Relaxed point defects in Cu2CdGeTe2S2 (C2)

Each is one defect in a periodic cell, named by the atoms that it adds and removes. Nearby atoms may have rearranged, and its site needn't be the most stable one. Unless it was free, the lattice is the bulk crystal's, which may come from another functional.

One interstitial C atom (CCd6Cu12Ge6S12Te12, charge +3, atomic moments summing to 0.8 μB), loosely relaxed in r2SCAN:
49
Lattice="3.6752 -8.746 5.2514 3.6752 8.746 5.2514 -5.1546 0 10.4795" pbc="T T T"
S 0.6 1.29 2.394
Cu 1.376 -2.774 3.555
Cu 1.406 2.95 3.778
Te -0.502 -1.414 4.718
Cd 3.636 5.705 5.217
Cd 3.676 -0.021 5.282
Te 2.239 -3.97 5.697
Te 1.561 1.652 6.003
Cu -0.238 0.019 6.881
S -2.043 1.353 7.275
S 4.285 -1.379 7.413
S 4.242 4.404 7.359
Ge 2.36 3.209 7.921
Ge 2.366 -8.658 7.999
Ge 2.407 -2.595 7.989
S 0.476 -1.5 8.425
S 0.396 4.324 8.42
Cu -1.282 -2.912 8.815
Cu 5.047 0.079 8.95
Cu -1.197 2.734 8.855
Te 3.225 -4.195 9.841
Te -3.073 -1.296 9.772
Te 3.291 1.744 9.86
Cd 1.14 0.026 10.432
Cd 1.091 -5.888 10.513
Cd 0.993 5.661 10.521
Te -1.077 -4.164 11.079
Te 5.236 -1.277 11.196
Te -1.062 1.639 11.17
Cu -2.888 0 12.001
Cu 3.427 -2.914 12.088
Cu 3.204 2.631 12.225
S 1.75 -1.405 12.517
S 1.728 4.286 12.556
Ge -0.23 -2.465 12.84
Ge -0.258 -8.581 13.061
Ge -0.201 3.153 13.116
S -2.051 -1.361 13.604
S -2.078 4.337 13.598
S 4.206 1.362 13.758
Cu 2.383 0.06 14.134
Te 0.539 -4.136 14.743
Te 0.621 1.681 15.091
Cd -1.28 -6.546 15.895
C -0.807 -4.205 16.336
Te 2.523 -1.353 16.371
Cu 0.534 -3.018 17.192
Cu 0.817 2.993 17.353
S 1.62 1.475 18.882

One interstitial Al atom (AlCd6Cu12Ge6S12Te12, charge +3), loosely relaxed in r2SCAN:
49
Lattice="3.6752 -8.746 5.2514 3.6752 8.746 5.2514 -5.1546 0 10.4795" pbc="T T T"
S 0.651 1.359 2.168
Cu 1.352 -2.901 3.73
Cu 1.363 2.923 3.658
Te -0.447 -1.286 4.615
Cd 3.68 -6.269 5.264
Al 3.676 -2.783 5.256
Cd 3.691 0.384 5.281
Cd 3.681 5.663 5.268
Te 1.627 -4.287 5.989
Te 1.447 1.729 5.986
Cu -0.282 0.009 6.868
S 4.123 -1.549 7.195
S -2.028 1.398 7.353
S 4.289 4.343 7.398
Ge 2.42 -8.577 7.866
Ge 2.38 3.188 7.942
Ge 2.226 -2.711 8.062
S 0.38 -1.49 8.434
S 0.459 4.315 8.485
Cu -1.282 -2.979 8.896
Cu 5.031 -0.091 8.887
Cu -1.052 2.678 8.926
Te -3.054 -1.344 9.848
Te 3.23 1.549 9.776
Te 3.235 -4.238 9.878
Cd 1.107 -5.979 10.505
Cd 1.105 -0.102 10.503
Cd 1.107 5.753 10.505
Te -1.031 -4.253 11.133
Te 5.255 -1.342 11.156
Te -1.02 1.55 11.231
Cu 3.483 -2.977 12.121
Cu -2.833 -0.087 12.114
Cu 3.261 2.675 12.082
S 1.748 4.315 12.524
S 1.825 -1.48 12.577
Ge -0.019 -2.708 12.938
Ge -0.207 -8.575 13.136
Ge -0.17 3.185 13.067
S -2.077 4.336 13.617
S 4.247 1.399 13.652
S -1.912 -1.533 13.802
Cu 2.489 0.029 14.133
Te 0.577 -4.288 15.025
Te 0.754 1.726 15.023
Te 2.663 -1.277 16.383
Cu 0.905 -2.92 17.279
Cu 0.835 2.912 17.356
S 1.556 1.349 18.842

One interstitial Al atom (AlCd6Cu12Ge6S12Te12, charge +1), loosely relaxed in r2SCAN:
49
Lattice="3.6752 -8.746 5.2514 3.6752 8.746 5.2514 -5.1546 0 10.4795" pbc="T T T"
S 0.642 1.448 2.097
Cu 1.199 3.102 3.616
Cu 1.375 -2.991 3.728
Te -0.517 -1.342 4.513
Cd 3.682 5.649 5.29
Te 1.62 1.645 5.854
Te 1.762 -4.345 5.968
Ge 1.661 -1.46 6.674
Cu -0.361 0.078 6.76
S 4.527 -1.462 7.305
S -2.058 1.46 7.294
S 4.296 4.289 7.371
Al 3.717 -3.549 7.541
Ge 2.429 -8.508 7.813
Ge 2.417 3.091 7.864
S 0.206 -1.445 8.436
S 0.512 4.229 8.418
Cu -1.404 -2.967 8.936
Cu -1.22 2.817 8.918
Cu 5.058 -0.05 9.002
Te -3.127 -1.286 9.85
Te 3.216 1.559 9.812
Te 3.106 -4.095 9.938
Cd 1.094 -5.96 10.406
Cd 1.131 -0.182 10.444
Cd 1.154 5.583 10.479
Te -0.996 -4.227 11.164
Te 5.263 -1.354 11.202
Te -0.977 1.555 11.165
Cu -2.801 -0.016 12.116
Cu 3.492 2.847 12.063
Cu 3.5 -2.899 12.253
S 1.717 -1.524 12.572
S 1.777 4.281 12.573
Ge -0.179 -8.601 13.059
Ge -0.174 -2.704 13.094
Ge -0.115 3.086 13.069
S -2.075 -1.547 13.649
S 4.203 1.357 13.627
S -1.997 4.284 13.653
Cu 2.464 -0.053 14.136
Te 0.652 -4.274 15.023
Te 0.734 1.637 15.045
Cd -1.367 -6.16 15.56
Cd -1.323 -0.08 15.626
Te 2.775 -1.386 16.343
Cu 0.975 -3.015 17.281
Cu 0.877 2.91 17.319
S 1.591 1.316 18.776

One interstitial Al atom (AlCd6Cu12Ge6S12Te12, charge -1), loosely relaxed in r2SCAN:
49
Lattice="3.6752 -8.746 5.2514 3.6752 8.746 5.2514 -5.1546 0 10.4795" pbc="T T T"
S 0.602 1.316 2.144
Cu 1.424 -3.044 3.685
Cu 0.76 2.896 3.789
Te -0.474 -1.406 4.557
Te 1.586 1.629 5.896
Te 2.027 -4.303 5.995
Ge 1.731 -1.477 6.741
Cu -0.351 0.052 6.828
S 4.376 -1.361 7.299
S 4.29 4.275 7.3
S -2.047 1.418 7.393
Ge 2.431 -8.678 7.813
Al 3.909 -3.555 7.786
Ge 2.429 3.097 7.887
S 0.53 4.232 8.444
S 0.298 -1.376 8.542
Cu -1.273 -2.978 8.942
Cu 5.048 -0.058 9.017
Cu -1.147 2.762 9.015
Te 3.265 1.583 9.831
Te -3.127 -1.398 9.885
Te 2.717 -4.101 9.989
Cd 0.92 -6.142 10.485
Cd 1.057 -0.008 10.569
Cd 1.27 5.449 10.582
Te -1.086 -4.272 11.202
Te 5.24 -1.46 11.175
Te -0.921 1.748 11.383
Cu 3.849 2.814 12.036
Cu -2.73 0 12.076
Cu 3.446 -2.995 12.189
S 1.72 -1.521 12.58
S 2.162 4.218 12.569
Ge -0.161 -8.664 13.135
Ge -0.164 -2.719 13.066
Ge 0.003 3.567 13.307
S -2.814 4.422 13.513
S -2.054 -1.547 13.636
S 4.253 1.254 13.605
Cu 2.498 -0.107 14.156
Te 0.721 -4.262 14.961
Te 0.818 1.614 15.035
Cd -1.324 0.018 15.546
Cd -1.589 5.482 15.529
Cd -1.207 -6.202 15.622
Te 2.885 -1.421 16.356
Cu 0.914 -2.801 17.045
Cu 0.843 2.796 17.351
S 1.629 1.281 18.861

One interstitial Al atom (AlCd6Cu12Ge6S12Te12, charge -3), relaxed in r2SCAN:
49
Lattice="3.6752 -8.746 5.2514 3.6752 8.746 5.2514 -5.1546 0 10.4795" pbc="T T T"
S 1.41 1.826 2.208
Cu 1.186 -2.864 3.64
S 2.518 4.932 3.725
Cu 1.047 3.156 4.046
Te -0.626 -1.21 4.452
Cd 3.43 -0.146 4.998
Cd 3.823 5.977 5.625
Te 1.704 -4.361 5.751
Te 1.471 1.602 5.978
Cu -0.353 -0.049 6.747
S 4.046 -1.368 7.227
S -2.009 1.483 7.27
S 4.305 4.229 7.395
Ge 2.321 -2.782 7.712
Ge 2.294 -8.098 7.772
Ge 2.408 3.066 7.898
S 0.453 -1.583 8.24
S 0.545 4.296 8.351
Cu -1.291 -2.943 8.82
Cu 5.09 -0.138 8.887
Cu -0.995 2.712 8.918
Te -2.972 -1.212 9.782
Te 3.323 1.518 9.781
Te 2.739 -4.194 9.858
Cd 0.677 -6.057 10.419
Cd 1.593 -0.712 10.399
Cd 1.162 5.65 10.469
Te -0.316 1.22 10.879
Te -1.204 -4.145 11.103
Te 5.197 -1.243 11.255
Cu -2.377 0.183 11.905
Cu 3.556 2.793 12.012
Cu 3.45 -2.965 12.069
S 1.861 4.24 12.497
Al -2.215 3.461 12.63
S 1.621 -1.748 12.681
Ge 0.093 2.853 12.882
Ge -0.165 -8.516 13.061
Ge -0.39 -2.905 13.356
S -2.286 -1.464 13.431
S 3.808 1.271 13.676
Cu 2.219 -0.261 14.229
Te 0.511 1.475 15.069
Te 1.081 -4.386 15.492
Cd -1.213 -6.049 15.781
Te 2.676 -1.418 16.477
Cu 0.878 2.806 17.286
Cu 0.712 -2.645 17.543
S 1.627 1.384 18.915

One interstitial Al atom (AlCd6Cu12Ge6S12Te12, charge -2, atomic moments summing to 0.7 μB), loosely relaxed in r2SCAN:
49
Lattice="3.6752 -8.746 5.2514 3.6752 8.746 5.2514 -5.1546 0 10.4795" pbc="T T T"
S 1.475 1.845 2.135
Cu 1.238 -2.902 3.673
S 2.464 4.951 3.693
Cu 1.071 3.106 4.007
Te -0.559 -1.204 4.436
Cd 3.483 -0.103 5.085
Cd 3.786 5.951 5.602
Te 1.675 -4.372 5.796
Te 1.459 1.596 5.984
Cu -0.345 -0.078 6.756
S 4.061 -1.394 7.258
S -2.017 1.427 7.293
S 4.29 4.242 7.399
Ge 2.329 -2.803 7.748
Ge 2.33 -8.113 7.763
Ge 2.383 3.082 7.9
S 0.454 -1.605 8.26
S 0.511 4.293 8.389
Cu -1.292 -2.958 8.849
Cu 5.057 -0.16 8.918
Cu -1.094 2.746 8.936
Te -2.981 -1.246 9.821
Te 3.344 1.559 9.786
Te 2.771 -4.228 9.881
Cd 1.592 -0.619 10.344
Cd 0.739 -6.093 10.443
Cd 1.198 5.689 10.459
Te -0.377 1.243 10.878
Te -1.183 -4.193 11.136
Te 5.184 -1.245 11.278
Cu -2.353 0.086 11.991
Cu 3.537 2.792 12.048
Cu 3.461 -2.985 12.075
S 1.857 4.26 12.499
Al -2.242 3.55 12.555
S 1.699 -1.66 12.658
Ge 0.062 2.913 12.827
Ge -0.178 -8.556 13.09
Ge -0.248 -2.811 13.201
S -2.174 -1.528 13.543
S 3.856 1.276 13.685
Cu 2.224 -0.184 14.246
Te 0.502 1.559 15.035
Te 0.861 -4.335 15.314
Cd -1.326 -6.13 15.79
Te 2.682 -1.416 16.459
Cu 0.852 2.801 17.322
Cu 0.708 -2.71 17.445
S 1.599 1.335 18.906

One interstitial Al atom (AlCd6Cu12Ge6S12Te12, atomic moments summing to 0.7 μB), loosely relaxed in r2SCAN:
49
Lattice="3.6752 -8.746 5.2514 3.6752 8.746 5.2514 -5.1546 0 10.4795" pbc="T T T"
S 0.712 1.502 2.086
Cu 1.191 3.152 3.602
Cu 1.41 -3.011 3.723
Te -0.454 -1.401 4.646
Cd 3.66 5.677 5.301
Te 1.592 1.665 5.828
Te 1.817 -4.397 5.947
Ge 1.559 -1.539 6.625
Cu -0.345 0.152 6.823
S 4.546 -1.507 7.324
S -2.082 1.49 7.299
S 4.293 4.292 7.364
Al 3.74 -3.587 7.546
Ge 2.405 3.093 7.846
Ge 2.439 -8.502 7.853
S 0.513 4.253 8.409
S 0.19 -1.421 8.467
Cu -1.412 -2.951 8.95
Cu -1.212 2.837 8.913
Cu 5.069 -0.046 8.975
Te 3.231 1.568 9.788
Te 3.037 -4.11 9.934
Te -3.133 -1.263 9.863
Cd 1.047 -6.003 10.357
Cd 1.176 -0.193 10.442
Cd 1.191 5.56 10.493
Te -1.006 -4.228 11.165
Te 5.251 -1.34 11.155
Te -0.927 1.569 11.157
Cu 3.474 2.883 12.022
Cu -2.767 0.019 12.118
Cu 3.509 -2.894 12.21
S 1.724 -1.526 12.575
S 1.766 4.285 12.607
Ge -0.18 -8.602 13.055
Ge -0.171 -2.704 13.09
Ge -0.113 3.075 13.096
S -2.073 -1.543 13.632
S 4.114 1.378 13.58
S -1.973 4.3 13.66
Cu 2.438 -0.053 14.14
Te 0.666 -4.259 15.021
Te 0.666 1.588 15.069
Cd -1.315 -6.199 15.56
Cd -1.398 -0.144 15.702
Te 2.804 -1.391 16.331
Cu 1.012 -3.017 17.281
Cu 0.864 2.909 17.301
S 1.594 1.324 18.763

One interstitial Al atom (AlCd6Cu12Ge6S12Te12, charge +2, atomic moments summing to 0.7 μB), loosely relaxed in r2SCAN:
49
Lattice="3.6752 -8.746 5.2514 3.6752 8.746 5.2514 -5.1546 0 10.4795" pbc="T T T"
S 0.688 1.417 1.845
Cu 1.357 2.853 3.638
Cu 1.321 -2.877 3.663
Te -0.49 -1.303 4.619
Cd 3.651 5.429 5.239
Al 3.691 -8.584 5.293
Cd 3.615 -0.176 5.252
Te 1.544 1.584 5.897
Te 1.486 -4.132 5.961
Cu -0.215 -0.066 6.857
S -1.868 1.443 7.314
S 4.258 -1.488 7.369
S 4.314 4.304 7.398
Ge 2.423 3.097 7.843
Ge 2.363 -2.658 7.916
Ge 2.17 -8.369 8.062
S 0.577 4.326 8.384
S 0.463 -1.509 8.474
Cu -1.078 -3.116 8.923
Cu -1.176 2.945 8.859
Cu 5.021 -0.008 8.96
Te -3.099 -1.352 9.749
Te 3.205 -4.288 9.772
Te 3.265 1.654 9.851
Cd 1.055 -5.94 10.483
Cd 1.187 -0.088 10.473
Cd 1.096 5.717 10.48
Te -0.907 1.648 11.092
Te -1.047 -4.262 11.221
Te 5.34 -1.373 11.2
Cu -2.639 0 11.997
Cu 3.274 -3.135 12.063
Cu 3.366 2.967 12.117
S 1.743 -1.511 12.517
S 1.625 4.359 12.594
Ge -0.042 -8.525 12.935
Ge -0.173 -2.647 13.051
Ge -0.199 3.099 13.125
S -2.084 -1.504 13.599
S -2.116 4.272 13.569
S 3.843 1.485 13.741
Cu 2.268 -0.067 14.175
Te 0.786 -4.078 14.999
Te 0.536 1.595 15.131
Cd -1.371 -5.443 15.85
Te 2.609 -1.324 16.391
Cu 0.81 -2.913 17.358
Cu 0.833 2.844 17.392
S 1.762 1.388 19.058

One interstitial Fe atom (Cd6Cu12FeGe6S12Te12, charge +2, atomic moments summing to 3.7 μB), loosely relaxed in r2SCAN:
49
Lattice="3.6752 -8.746 5.2514 3.6752 8.746 5.2514 -5.1546 0 10.4795" pbc="T T T"
S 0.503 1.367 2.059
Cu 1.341 -2.902 3.638
Cu 1.328 2.894 3.601
Te -0.479 -1.341 4.607
Cd 3.665 -0.136 5.236
Te 1.566 1.604 5.871
Te 1.478 -4.131 5.953
Cu -0.211 -0.03 6.822
S 4.272 -1.485 7.343
S -1.91 1.432 7.289
S 4.291 4.32 7.357
Ge 2.396 3.116 7.827
Ge 2.363 -2.636 7.895
Ge 2.271 -8.551 8.001
S 0.455 -1.488 8.434
S 0.526 4.316 8.36
Cu -1.168 -3.024 8.91
Cu 5.026 0.016 8.906
Cu -1.219 2.915 8.864
Te 3.205 -4.229 9.77
Te -3.07 -1.302 9.769
Te 3.21 1.637 9.81
Cd 1.095 -5.911 10.474
Cd 1.09 -0.066 10.475
Cd 1.092 5.644 10.476
Te -1.027 1.643 11.134
Te -1.024 -4.232 11.18
Te 5.262 -1.302 11.179
Cu 3.351 -3.026 12.041
Cu -2.843 0.011 12.044
Cu 3.4 2.905 12.08
S 1.731 -1.484 12.516
S 1.662 4.316 12.589
Ge -0.082 -8.553 12.942
Ge -0.177 -2.636 13.051
Ge -0.211 3.117 13.118
S -2.088 -1.489 13.606
S -2.106 4.317 13.595
S 4.094 1.43 13.661
Cu 2.39 -0.021 14.128
Te 0.702 -4.131 14.997
Te 0.608 1.601 15.079
Fe -1.484 -8.38 15.713
Cd -1.488 -5.588 15.707
Cd -1.481 5.562 15.714
Te 2.656 -1.343 16.338
Cu 0.838 -2.908 17.313
Cu 0.849 2.889 17.348
S 1.684 1.365 18.887

One interstitial Fe atom (Cd6Cu12FeGe6S12Te12, charge +4, atomic moments summing to 3.7 μB), loosely relaxed in r2SCAN:
49
Lattice="3.6752 -8.746 5.2514 3.6752 8.746 5.2514 -5.1546 0 10.4795" pbc="T T T"
S 0.618 1.405 2.017
Cu 1.35 -2.912 3.631
Cu 1.238 2.866 3.646
Te -0.401 -1.238 4.548
Cd 3.528 5.684 5.426
Te 1.599 -4.204 5.868
Te 1.608 1.615 5.886
Cu -0.201 0.015 6.833
S 4.288 -1.509 7.325
S -1.946 1.419 7.311
S 4.313 4.295 7.365
Ge 2.4 -8.513 7.842
Ge 2.407 -2.712 7.844
Ge 2.404 3.102 7.841
S 0.493 4.288 8.33
S 0.536 -1.495 8.368
Cu -1.221 -2.882 8.827
Cu 5.006 0.012 8.86
Cu -1.257 2.922 8.859
Te 3.213 -4.205 9.823
Te -3.105 -1.363 9.758
Te 3.202 1.615 9.802
Cd 1.298 5.674 10.264
Cd 1.106 -5.93 10.486
Cd 1.121 -0.148 10.477
Te -0.998 -4.191 11.109
Te 5.206 -1.249 11.138
Te -1.047 1.572 11.082
Cu 3.558 2.868 12.047
Cu 3.452 -2.92 12.065
Cu -2.799 -0.028 12.116
S 1.815 4.361 12.489
S 1.712 -1.528 12.553
Ge -0.176 -8.464 13.082
Ge -0.175 -2.717 13.085
Ge -0.208 2.972 13.086
Fe -0.152 5.471 13.056
S -2.059 -1.528 13.628
S 4.186 1.407 13.674
S -2.141 4.343 13.69
Cu 2.439 -0.012 14.057
Te 0.645 -4.204 15.054
Te 0.685 1.585 15.079
Cd -1.458 -5.939 15.685
Cd -1.463 -0.15 15.71
Te 2.754 -1.371 16.411
Cu 0.88 -2.913 17.334
Cu 0.903 2.924 17.306
S 1.59 1.418 18.854

One interstitial Fe atom (Cd6Cu12FeGe6S12Te12, atomic moments summing to 3.7 μB), loosely relaxed in r2SCAN:
49
Lattice="3.6752 -8.746 5.2514 3.6752 8.746 5.2514 -5.1546 0 10.4795" pbc="T T T"
S 0.504 1.324 1.909
Cu 1.321 2.824 3.491
Cu 1.342 -2.904 3.658
Te -0.441 -1.304 4.587
Cd 3.674 5.567 5.249
Te 1.685 1.642 5.845
Te 1.464 -4.151 5.964
Cu 0.029 -0.079 6.803
S -1.582 1.417 7.32
S 4.265 -1.521 7.404
S 4.247 4.34 7.392
Ge 2.319 -8.546 7.927
Ge 2.385 -2.718 7.915
Ge 2.371 3.133 7.885
S 0.484 -1.568 8.432
S 0.55 4.403 8.418
Cu -1.116 -3.122 8.931
Cu -1.146 2.963 8.901
Cu 4.739 -0.019 9.032
Te 3.259 -4.278 9.796
Te -3.018 -1.493 9.821
Te 2.97 1.627 9.917
Cd 0.907 -0.161 10.539
Cd 1.209 -6.046 10.57
Cd 1.058 5.778 10.558
Te -0.929 -4.339 11.207
Te 5.275 -1.328 11.193
Te -1.153 1.649 11.167
Cu 3.408 -2.983 12.044
Cu -2.874 -0.122 12
Cu 3.411 2.889 12.127
S 1.726 -1.508 12.571
S 1.655 4.296 12.584
Ge -0.158 -2.697 13.103
Ge -0.22 3.096 13.126
Ge 0.005 -8.206 13.167
S -2.112 4.301 13.601
S -2.057 -1.522 13.654
S 4.137 1.403 13.692
Cu 2.439 -0.073 14.2
Te 0.734 -4.133 15.078
Te 0.667 1.61 15.077
Fe -1.347 -8.45 15.243
Cd -1.511 -5.637 15.618
Cd -1.401 -0.182 15.753
Te 2.735 -1.167 16.535
Cu 0.805 2.938 17.286
Cu 0.925 -2.837 17.35
S 1.094 1.582 19.069

One interstitial Fe atom (Cd6Cu12FeGe6S12Te12, charge -2, atomic moments summing to 2.1 μB), loosely relaxed in r2SCAN:
49
Lattice="3.6752 -8.746 5.2514 3.6752 8.746 5.2514 -5.1546 0 10.4795" pbc="T T T"
S 1.217 1.737 1.993
Cu 1.264 -2.821 3.633
Cu 1.187 3.033 3.844
Te -0.588 -1.205 4.437
Cd 3.634 -6.093 5.236
Cd 3.557 -0.111 5.161
Cd 3.747 5.903 5.503
Te 1.588 -4.264 5.811
Te 1.475 1.607 5.947
Cu -0.325 -0.066 6.748
S 4.164 -1.511 7.27
S -2.032 1.4 7.268
S 4.299 4.288 7.401
Ge 2.306 -8.164 7.733
Ge 2.335 -2.77 7.796
Ge 2.382 3.116 7.866
S 0.494 -1.512 8.331
S 0.507 4.313 8.384
Cu -1.163 2.823 8.828
Cu 4.981 -0.15 8.904
Cu -1.234 -2.864 8.954
Te 2.908 -4.281 9.839
Te 3.28 1.586 9.788
Te -2.997 -1.214 9.859
Cd 0.808 -6.072 10.414
Cd 1.479 -0.511 10.465
Cd 1.171 5.695 10.485
Te -0.459 1.507 10.967
Te -1.092 -4.158 11.205
Te 5.15 -1.304 11.214
Cu 3.409 -3.009 12.048
Cu -2.389 0.153 12.033
Cu 3.516 2.839 12.051
Fe -2.135 3.089 12.443
S 1.906 4.373 12.59
S 1.698 -1.643 12.682
Ge 0.075 3.138 13.022
Ge -0.207 -8.566 13.092
Ge -0.203 -2.826 13.315
S -2.117 -1.476 13.562
S 3.84 1.3 13.668
S -2.378 4.626 14.002
Cu 2.254 -0.182 14.286
Te 0.562 1.595 15.092
Te 0.752 -4.465 15.335
Te 2.638 -1.445 16.474
Cu 0.863 2.865 17.327
Cu 0.758 -2.949 17.421
S 1.54 1.317 18.868

One interstitial Fe atom (Cd6Cu12FeGe6S12Te12, charge -4, atomic moments summing to 3.6 μB), loosely relaxed in r2SCAN:
49
Lattice="3.6752 -8.746 5.2514 3.6752 8.746 5.2514 -5.1546 0 10.4795" pbc="T T T"
S 0.638 1.324 2.283
Ge -1.247 0.097 2.726
Cu 1.452 -2.967 3.745
Cu 1.4 2.835 3.835
Te -0.359 -1.292 4.712
Cd 3.418 -6.453 5.37
Te 1.549 -4.319 5.955
Te 1.681 1.809 6.213
Cu -0.132 0.093 6.92
S 4.242 -1.46 7.372
S -2.062 1.242 7.379
S 4.655 4.247 7.407
Ge 2.416 -2.73 7.835
Ge 2.524 3.601 8.21
S -0.296 4.277 8.164
S 0.525 -1.548 8.377
Cu -1.164 -2.976 9.006
Cu -1.726 2.723 9.035
Cu 5.07 -0.173 9.059
Te 3.24 -4.206 9.797
Te 3.385 1.614 9.836
Te -2.997 -1.387 9.917
Fe -1.064 5.065 10.058
Cd 1.13 0.063 10.27
Cd 1.56 5.316 10.277
Cd 1.178 -5.989 10.606
Te -1.017 1.508 11.22
Te -0.847 -4.214 11.259
Te 5.397 -1.515 11.278
Cu 3.225 -2.795 11.946
Ge -0.421 3.974 12.091
Cu -2.799 -0.074 12.18
Cu 3.459 2.754 12.163
S 1.747 -1.172 12.377
S 1.875 4.289 12.68
Ge -0.215 8.643 13.045
Ge -0.032 -2.568 13.228
S -2.156 4.362 13.685
S -2.062 -1.465 13.78
S 4.277 1.368 13.755
Cu 2.265 0.32 13.978
Te 0.525 1.877 14.939
Te 0.097 -4.417 15.328
Cd -1.385 0.097 15.773
Cd -1.271 5.423 15.791
Te 2.552 -1.286 16.091
Cu 0.793 -2.882 17.309
Cu 1.093 2.72 17.266
S 1.626 1.191 18.852

One interstitial Fe atom (Cd6Cu12FeGe6S12Te12, charge -3, atomic moments summing to 2.9 μB), loosely relaxed in r2SCAN:
49
Lattice="3.6752 -8.746 5.2514 3.6752 8.746 5.2514 -5.1546 0 10.4795" pbc="T T T"
S 1.211 1.668 2.061
Cu 1.261 -2.832 3.65
Cu 1.099 3.019 3.899
Te -0.583 -1.186 4.428
Cd 3.546 -0.092 5.111
Cd 3.762 5.93 5.505
Te 1.663 -4.312 5.791
Te 1.48 1.589 5.973
Cu -0.331 -0.073 6.756
S 4.146 -1.463 7.251
S -2.027 1.415 7.261
S 4.308 4.296 7.389
Ge 2.266 -8.105 7.747
Ge 2.353 -2.778 7.769
Ge 2.409 3.112 7.871
S 0.52 -1.531 8.309
S 0.527 4.299 8.381
Cu -1.235 -2.878 8.9
Cu 5.027 -0.155 8.899
Cu -1.09 2.748 8.876
Te -2.977 -1.217 9.842
Te 3.312 1.566 9.771
Te 2.823 -4.28 9.858
Cd 0.719 -6.082 10.42
Cd 1.497 -0.519 10.457
Cd 1.191 5.683 10.486
Te -0.388 1.452 10.992
Te -1.128 -4.154 11.175
Te 5.175 -1.274 11.243
Cu 3.431 -3.017 12.049
Cu -2.348 0.163 12.024
Cu 3.559 2.786 12.031
Fe -2.289 3.199 12.499
S 1.994 4.352 12.525
S 1.701 -1.677 12.683
Ge 0.016 3.261 12.949
Ge -0.186 -8.574 13.078
Ge -0.217 -2.858 13.314
S -2.131 -1.485 13.544
S 3.788 1.274 13.685
S -2.559 4.731 14.115
Cu 2.173 -0.188 14.286
Te 0.505 1.62 15.042
Te 0.867 -4.467 15.376
Cd -1.387 -6.107 15.717
Te 2.65 -1.46 16.473
Cu 0.853 2.837 17.29
Cu 0.733 -2.891 17.46
S 1.584 1.326 18.863

One interstitial Fe atom (Cd6Cu12FeGe6S12Te12, charge -1, atomic moments summing to 2.9 μB), loosely relaxed in r2SCAN:
49
Lattice="3.6752 -8.746 5.2514 3.6752 8.746 5.2514 -5.1546 0 10.4795" pbc="T T T"
S 1.29 1.668 2.078
Cu 1.271 -2.85 3.662
Cu 1.323 3.087 3.845
Te -0.555 -1.18 4.42
Cd 3.537 -0.129 5.22
Cd 3.651 -6.135 5.365
Cd 3.723 5.896 5.506
Te 1.572 -4.294 5.836
Te 1.48 1.631 5.952
Cu -0.316 -0.065 6.749
S 4.163 -1.522 7.296
S -2.019 1.4 7.308
S 4.285 4.288 7.406
Ge 2.283 -8.153 7.705
Ge 2.331 -2.788 7.808
Ge 2.368 3.119 7.887
S 0.47 -1.546 8.322
S 0.492 4.325 8.407
Cu -1.259 -2.9 8.944
Cu 4.982 -0.136 8.919
Cu -1.225 2.886 8.859
Te 2.971 -4.306 9.828
Te 3.29 1.606 9.81
Te -2.997 -1.235 9.867
Cd 0.887 -6.101 10.417
Cd 1.508 -0.51 10.4
Cd 1.186 5.734 10.475
Te -0.464 1.507 10.959
Te -1.08 -4.221 11.181
Te 5.128 -1.317 11.213
Cu 3.39 -3.02 12.044
Cu -2.343 0.094 12.029
Cu 3.445 2.873 12.085
Fe -2.156 3.113 12.254
S 1.788 4.362 12.601
S 1.692 -1.616 12.663
Ge -0.203 -8.554 13.126
Ge 0.022 3.061 13.102
Ge -0.217 -2.77 13.156
S -2.082 -1.517 13.601
S 3.826 1.312 13.673
S -2.242 4.639 13.88
Cu 2.247 -0.168 14.283
Te 0.6 -4.312 15.138
Te 0.554 1.576 15.16
Te 2.651 -1.404 16.477
Cu 0.753 -2.942 17.335
Cu 0.862 2.857 17.403
S 1.561 1.327 18.939

One interstitial Fe atom (Cd6Cu12FeGe6S12Te12, charge +1, atomic moments summing to 2.9 μB), loosely relaxed in r2SCAN:
49
Lattice="3.6752 -8.746 5.2514 3.6752 8.746 5.2514 -5.1546 0 10.4795" pbc="T T T"
S 0.677 1.44 2.191
Cu 1.291 -2.874 3.618
Cu 1.328 2.918 3.829
Te -0.481 -1.25 4.537
Cd 3.542 -5.897 5.104
Cd 3.667 5.75 5.285
Te 1.519 -4.168 5.882
Te 1.584 1.583 5.977
Cu -0.264 -0.026 6.814
S 4.292 -1.537 7.327
S -1.973 1.407 7.335
S 4.288 4.326 7.332
Ge 2.332 -8.5 7.827
Ge 2.396 -2.706 7.85
Ge 2.401 3.154 7.874
S 0.497 -1.52 8.364
S 0.519 4.339 8.398
Cu -1.244 -2.888 8.934
Cu 4.956 -0.035 8.901
Cu -1.182 2.887 8.852
Te 3.177 -4.196 9.841
Te -3.045 -1.266 9.833
Te 3.223 1.649 9.831
Cd 1.243 -0.251 10.432
Cd 1.08 -5.978 10.488
Cd 1.132 5.71 10.492
Te -1.029 -4.218 11.146
Te 5.189 -1.307 11.144
Te -0.848 1.645 11.161
Fe -3.061 2.996 11.804
Cu -2.751 0.083 12.036
Cu 3.411 -2.935 12.09
Cu 3.466 2.903 12.089
S 1.697 -1.502 12.601
S 1.784 4.365 12.603
Ge -0.188 -8.523 13.112
Ge -0.253 -2.642 13.059
Ge -0.032 3.13 13.164
S -2.118 -1.46 13.613
S -2.043 4.245 13.617
S 4.119 1.397 13.651
Cu 2.419 -0.049 14.192
Te 0.745 -4.145 14.999
Te 0.668 1.591 15.123
Cd -1.474 -0.139 15.725
Te 2.674 -1.337 16.438
Cu 0.865 -2.979 17.325
Cu 0.869 2.902 17.342
S 1.553 1.366 18.87
